Relaxed structures: P4/mbm Mo3B2(100) on R-3m As(0001)

6 cells of Mo3B2(100) on 10 of As(0001), with [001] along [10-10]; the film is strained by +4.4% and +3.8% in the plane and −2.2% along its normal. The learned potential PET-MAD placed the film on the substrate, for up to three pairs of terminations. DFT then relaxed up to 6 Å on each side of the interface, with the rest of the substrate held and the rest of the film rigid, and the same atoms of each slab alone.

The strained slab of P4/mbm Mo3B2(100) alone (48 B and 72 Mo atoms), relaxed in r2SCAN+rVV10:
120
Lattice="0 6.5218 0 -18.8267 0 0 0 0 24" pbc="T T F"
B -17.197 2.853 6.622
B -10.921 2.853 6.622
B -4.646 2.853 6.622
B -17.197 6.114 6.622
B -10.921 6.114 6.622
B -4.646 6.114 6.622
Mo -18.794 1.222 6.971
Mo -12.518 1.222 6.971
Mo -6.243 1.222 6.971
Mo -18.794 4.483 6.971
Mo -12.518 4.483 6.971
Mo -6.243 4.483 6.971
Mo -15.822 1.222 7.617
Mo -9.546 1.222 7.617
Mo -3.27 1.222 7.617
Mo -15.822 4.483 7.617
Mo -9.546 4.483 7.617
Mo -3.27 4.483 7.617
B -14.041 2.853 7.929
B -7.765 2.853 7.929
B -1.49 2.853 7.929
B -14.041 6.114 7.929
B -7.765 6.114 7.929
B -1.49 6.114 7.929
Mo -17.878 2.853 8.736
Mo -11.602 2.853 8.736
Mo -5.327 2.853 8.736
Mo -17.878 6.114 8.736
Mo -11.602 6.114 8.736
Mo -5.327 6.114 8.736
B -15.415 2.853 9.262
B -9.14 2.853 9.262
B -2.864 2.853 9.262
B -15.415 6.113 9.262
B -9.14 6.113 9.262
B -2.864 6.113 9.262
Mo -13.687 1.222 9.72
Mo -7.411 1.222 9.72
Mo -1.136 1.222 9.72
Mo -13.687 4.483 9.72
Mo -7.411 4.483 9.72
Mo -1.136 4.483 9.72
Mo -16.724 1.222 10.628
Mo -10.448 1.222 10.628
Mo -4.173 1.222 10.628
Mo -16.724 4.482 10.628
Mo -10.448 4.482 10.628
Mo -4.173 4.482 10.628
B -18.583 2.852 10.95
B -12.307 2.852 10.95
B -6.032 2.852 10.95
B -18.583 6.113 10.95
B -12.307 6.113 10.95
B -6.032 6.113 10.95
Mo -14.736 2.853 11.619
Mo -8.461 2.853 11.619
Mo -2.185 2.853 11.619
Mo -14.736 6.114 11.619
Mo -8.461 6.114 11.619
Mo -2.185 6.114 11.619
B -17.178 2.852 12.288
B -10.902 2.852 12.288
B -4.627 2.852 12.288
B -17.178 6.113 12.288
B -10.902 6.113 12.288
B -4.627 6.113 12.288
Mo -12.68 1.222 12.628
Mo -6.405 1.222 12.628
Mo -0.129 1.222 12.628
Mo -12.68 4.482 12.628
Mo -6.405 4.482 12.628
Mo -0.129 4.482 12.628
Mo -15.796 1.222 13.537
Mo -9.521 1.222 13.537
Mo -3.245 1.222 13.537
Mo -15.796 4.483 13.537
Mo -9.521 4.483 13.537
Mo -3.245 4.483 13.537
B -14.052 2.852 13.854
B -7.776 2.852 13.854
B -1.501 2.852 13.854
B -14.052 6.113 13.854
B -7.776 6.113 13.854
B -1.501 6.113 13.854
Mo -17.883 2.852 14.557
Mo -11.608 2.852 14.557
Mo -5.332 2.852 14.557
Mo -17.883 6.113 14.557
Mo -11.608 6.113 14.557
Mo -5.332 6.113 14.557
B -15.499 2.85 15.255
B -9.223 2.85 15.255
B -2.948 2.85 15.255
B -15.499 6.111 15.255
B -9.223 6.111 15.255
B -2.948 6.111 15.255
Mo -13.728 1.218 15.601
Mo -7.452 1.218 15.601
Mo -1.176 1.218 15.601
Mo -13.728 4.479 15.601
Mo -7.452 4.479 15.601
Mo -1.176 4.479 15.601
Mo -16.843 1.219 16.348
Mo -10.568 1.219 16.348
Mo -4.292 1.219 16.348
Mo -16.843 4.48 16.348
Mo -10.568 4.48 16.348
Mo -4.292 4.48 16.348
B -18.709 2.845 16.715
B -12.434 2.845 16.715
B -6.158 2.845 16.715
B -18.709 6.106 16.715
B -12.434 6.106 16.715
B -6.158 6.106 16.715
Mo -14.596 2.855 17.368
Mo -8.32 2.855 17.368
Mo -2.045 2.855 17.368
Mo -14.596 6.116 17.368
Mo -8.32 6.116 17.368
Mo -2.045 6.116 17.368
